Relaxed surfaces of TiV3 (P4/nmm)

Miller indices refer to the conventional cell with roughly a = 3.0 Å, c = 12.6 Å. A slab's termination, or an adsorbate's site, needn't be the most stable one. Unless it was free, the lattice is the bulk crystal's, which may come from another functional.

A (110) slab (8 Ti and 24 V atoms), relaxed in r2SCAN:
32
Lattice="4.3382 0 0 0 12.6285 0 0 0 21.1429" pbc="T T F"
Ti 1.085 0.906 7.334
Ti 3.254 11.723 7.334
V 3.254 2.644 7.489
V 1.085 4.11 7.481
V 3.254 5.593 7.543
V 1.085 7.035 7.543
V 3.254 8.519 7.481
V 1.085 9.985 7.489
Ti 3.254 0.883 9.404
V 1.085 2.542 9.443
V 3.254 10.087 9.443
Ti 1.085 11.746 9.404
V 1.085 5.545 9.549
V 3.254 7.083 9.549
V 3.254 4.042 9.557
V 1.085 8.586 9.557
V 1.085 4.042 11.586
V 3.254 5.545 11.594
V 1.085 7.083 11.594
V 3.254 8.586 11.586
Ti 1.085 0.883 11.739
V 3.254 2.542 11.7
V 1.085 10.087 11.7
Ti 3.254 11.746 11.739
V 1.085 5.593 13.6
V 3.254 7.035 13.6
V 1.085 2.644 13.654
V 3.254 4.11 13.662
V 1.085 8.518 13.662
V 3.254 9.985 13.654
Ti 3.254 0.906 13.809
Ti 1.085 11.723 13.809

A (110) slab with H added as an adsorbate (1 H, 16 Ti and 48 V atoms, net moment 1 μB), relaxed in r2SCAN with the first 32 atoms held:
65
Lattice="8.6764 0 0 0 12.6285 0 0 0 21.1429" pbc="T T F"
Ti 1.085 0.906 6.084
Ti 5.423 0.906 6.084
Ti 3.254 11.723 6.084
Ti 7.592 11.723 6.084
V 3.254 2.644 6.239
V 7.592 2.644 6.239
V 1.085 4.11 6.231
V 5.423 4.11 6.231
V 3.254 8.519 6.231
V 7.592 8.519 6.231
V 1.085 9.985 6.239
V 5.423 9.985 6.239
V 3.254 5.593 6.293
V 7.592 5.593 6.293
V 1.085 7.035 6.293
V 5.423 7.035 6.293
Ti 3.254 0.883 8.154
Ti 7.592 0.883 8.154
V 1.085 2.542 8.193
V 5.423 2.542 8.193
V 3.254 10.087 8.193
V 7.592 10.087 8.193
Ti 1.085 11.746 8.154
Ti 5.423 11.746 8.154
V 3.254 4.042 8.307
V 7.592 4.042 8.307
V 1.085 5.545 8.299
V 5.423 5.545 8.299
V 3.254 7.083 8.299
V 7.592 7.083 8.299
V 1.085 8.586 8.307
V 5.423 8.586 8.307
V 1.086 4.044 10.335
V 5.423 4.043 10.34
V 3.255 5.548 10.338
V 7.593 5.549 10.339
V 1.086 7.089 10.335
V 5.426 7.085 10.339
V 3.252 8.593 10.33
V 7.592 8.6 10.338
V 7.595 2.543 10.447
V 1.084 10.088 10.418
V 5.422 10.094 10.44
Ti 1.08 0.876 10.498
Ti 5.426 0.887 10.487
V 3.253 2.536 10.452
Ti 3.251 11.748 10.495
Ti 7.592 11.741 10.502
V 1.09 5.602 12.348
V 3.239 7.056 12.338
V 7.599 7.052 12.344
V 5.413 2.637 12.408
V 1.09 2.65 12.401
V 3.252 4.125 12.406
V 7.593 4.123 12.401
V 5.42 5.602 12.353
V 5.434 8.532 12.391
V 1.078 8.579 12.392
V 3.275 9.997 12.389
V 7.606 9.964 12.461
Ti 5.448 11.725 12.548
Ti 3.243 0.899 12.564
Ti 7.608 0.922 12.555
Ti 1.049 11.653 12.556
H 0.488 9.989 13.532

A (110) slab with H added as an adsorbate (1 H, 16 Ti and 48 V atoms, net moment 0.4 μB), relaxed in r2SCAN with the first 32 atoms held:
65
Lattice="8.6764 0 0 0 12.6285 0 0 0 21.1429" pbc="T T F"
Ti 1.085 0.906 6.084
Ti 5.423 0.906 6.084
Ti 3.254 11.723 6.084
Ti 7.592 11.723 6.084
V 3.254 2.644 6.239
V 7.592 2.644 6.239
V 1.085 4.11 6.231
V 5.423 4.11 6.231
V 3.254 8.519 6.231
V 7.592 8.519 6.231
V 1.085 9.985 6.239
V 5.423 9.985 6.239
V 3.254 5.593 6.293
V 7.592 5.593 6.293
V 1.085 7.035 6.293
V 5.423 7.035 6.293
Ti 3.254 0.883 8.154
Ti 7.592 0.883 8.154
V 1.085 2.542 8.193
V 5.423 2.542 8.193
V 3.254 10.087 8.193
V 7.592 10.087 8.193
Ti 1.085 11.746 8.154
Ti 5.423 11.746 8.154
V 3.254 4.042 8.307
V 7.592 4.042 8.307
V 1.085 5.545 8.299
V 5.423 5.545 8.299
V 3.254 7.083 8.299
V 7.592 7.083 8.299
V 1.085 8.586 8.307
V 5.423 8.586 8.307
V 1.085 4.044 10.34
V 5.421 4.042 10.334
V 3.253 5.544 10.337
V 7.583 5.545 10.338
V 1.078 7.082 10.346
V 5.423 7.08 10.329
V 3.268 8.582 10.345
V 7.587 8.597 10.337
V 7.596 2.534 10.447
V 1.087 10.082 10.444
V 5.424 10.089 10.436
Ti 1.094 0.879 10.488
Ti 5.42 0.883 10.49
V 3.257 2.549 10.451
Ti 3.256 11.736 10.494
Ti 7.598 11.748 10.478
V 5.401 5.606 12.337
V 7.546 7.035 12.346
V 1.099 2.637 12.408
V 5.428 2.647 12.406
V 7.588 4.108 12.4
V 3.277 4.155 12.411
V 1.054 5.592 12.358
V 3.281 7.064 12.385
V 1.069 8.516 12.404
V 5.475 8.52 12.374
V 3.323 9.912 12.446
V 7.581 10.017 12.415
Ti 3.255 0.917 12.55
Ti 1.116 11.708 12.546
Ti 5.387 11.701 12.544
Ti 7.613 0.889 12.555
H 2.601 8.453 13.482

A (110) slab with H added as an adsorbate (1 H, 16 Ti and 48 V atoms, net moment 0.3 μB), relaxed in r2SCAN with the first 32 atoms held:
65
Lattice="8.6764 0 0 0 12.6285 0 0 0 21.1429" pbc="T T F"
Ti 1.085 0.906 6.084
Ti 5.423 0.906 6.084
Ti 3.254 11.723 6.084
Ti 7.592 11.723 6.084
V 3.254 2.644 6.239
V 7.592 2.644 6.239
V 1.085 4.11 6.231
V 5.423 4.11 6.231
V 3.254 8.519 6.231
V 7.592 8.519 6.231
V 1.085 9.985 6.239
V 5.423 9.985 6.239
V 3.254 5.593 6.293
V 7.592 5.593 6.293
V 1.085 7.035 6.293
V 5.423 7.035 6.293
Ti 3.254 0.883 8.154
Ti 7.592 0.883 8.154
V 1.085 2.542 8.193
V 5.423 2.542 8.193
V 3.254 10.087 8.193
V 7.592 10.087 8.193
Ti 1.085 11.746 8.154
Ti 5.423 11.746 8.154
V 3.254 4.042 8.307
V 7.592 4.042 8.307
V 1.085 5.545 8.299
V 5.423 5.545 8.299
V 3.254 7.083 8.299
V 7.592 7.083 8.299
V 1.085 8.586 8.307
V 5.423 8.586 8.307
V 1.084 4.038 10.345
V 5.423 4.039 10.345
V 7.59 5.541 10.335
V 1.089 7.086 10.342
V 5.416 7.087 10.34
V 7.589 8.578 10.34
V 7.591 2.541 10.426
V 3.254 5.552 10.351
V 3.257 8.616 10.364
V 1.09 10.09 10.444
V 5.421 10.091 10.443
Ti 3.256 11.752 10.399
Ti 1.084 0.879 10.484
Ti 5.425 0.884 10.483
V 3.251 2.527 10.457
Ti 7.596 11.75 10.47
V 5.449 5.61 12.35
V 7.584 7.005 12.313
V 1.065 2.627 12.426
V 5.441 2.624 12.423
V 3.257 4.079 12.412
V 7.588 4.105 12.365
V 1.058 5.602 12.351
V 3.258 7.071 12.37
V 1.085 8.534 12.403
V 5.416 8.544 12.404
V 7.594 9.98 12.389
Ti 7.596 0.937 12.531
V 3.256 10.156 12.453
Ti 3.236 0.791 12.57
Ti 1.071 11.721 12.596
Ti 5.469 11.728 12.559
H 2.84 11.718 13.562
